Relaxed crystal structures

Ta2Ni (I4/mcm), relaxed in PBE:
{"group": "I4/mcm", "cell": {"a": 6.233, "c": 4.863}, "sites": [["Ta", "8h", 0.1587, 0.6587, 0], ["Ni", "4a", 0, 0, 0.25]]}

ZrNiSi (Pnma), relaxed in PBE:
{"group": "Pnma", "cell": {"a": 6.488, "b": 3.814, "c": 7.303}, "sites": [["Zr", "4c", 0.0167, 0.25, 0.6859], ["Ni", "4c", 0.1407, 0.25, 0.0615], ["Si", "4c", 0.7738, 0.25, 0.1132]]}

NiAl3 (Pnma), relaxed in PBE:
{"group": "Pnma", "cell": {"a": 6.629, "b": 7.385, "c": 4.814}, "sites": [["Ni", "4c", 0.8703, 0.25, 0.9431], ["Al", "4c", 0.0079, 0.25, 0.4159], ["Al", "8d", 0.1712, 0.0556, 0.8645]]}

Ti2Ni2InSb (P-4m2), relaxed in PBE:
{"group": "P-4m2", "cell": {"a": 4.208, "c": 5.949}, "sites": [["In", "1a", 0, 0, 0], ["Sb", "1c", 0.5, 0.5, 0.5], ["Ti", "1b", 0.5, 0.5, 0], ["Ti", "1d", 0, 0, 0.5], ["Ni", "2g", 0, 0.5, 0.2607]]}

TiNi2ZnSb2 (P-4m2), relaxed in PBE:
{"group": "P-4m2", "cell": {"a": 4.212, "c": 5.957}, "sites": [["Sb", "1a", 0, 0, 0], ["Sb", "1c", 0.5, 0.5, 0.5], ["Zn", "1b", 0.5, 0.5, 0], ["Ti", "1d", 0, 0, 0.5], ["Ni", "2g", 0, 0.5, 0.2595]]}

ZrNi2ZnSb2 (P-4m2), relaxed in PBE:
{"group": "P-4m2", "cell": {"a": 4.297, "c": 6.087}, "sites": [["Sb", "1a", 0, 0, 0], ["Sb", "1c", 0.5, 0.5, 0.5], ["Zn", "1b", 0.5, 0.5, 0], ["Zr", "1d", 0, 0, 0.5], ["Ni", "2g", 0, 0.5, 0.2519]]}

ZrNi2ZnSb2 (I-42d), relaxed in PBE:
{"group": "I-42d", "cell": {"a": 6.072, "c": 12.172}, "sites": [["Zn", "4a", 0, 0, 0], ["Zr", "4b", 0, 0, 0.5], ["Sb", "8c", 0, 0, 0.2461], ["Ni", "8d", 0.2518, 0.25, 0.125]]}

TiNi2ZnSb2 (I-42d), relaxed in PBE:
{"group": "I-42d", "cell": {"a": 5.944, "c": 11.943}, "sites": [["Zn", "4a", 0, 0, 0], ["Ti", "4b", 0, 0, 0.5], ["Sb", "8c", 0, 0, 0.247], ["Ni", "8d", 0.2603, 0.25, 0.125]]}

NiB (Cmcm), relaxed in PBE:
{"group": "Cmcm", "cell": {"a": 2.947, "b": 7.363, "c": 2.983}, "sites": [["Ni", "4c", 0, 0.1469, 0.25], ["B", "4c", 0, 0.4332, 0.25]]}
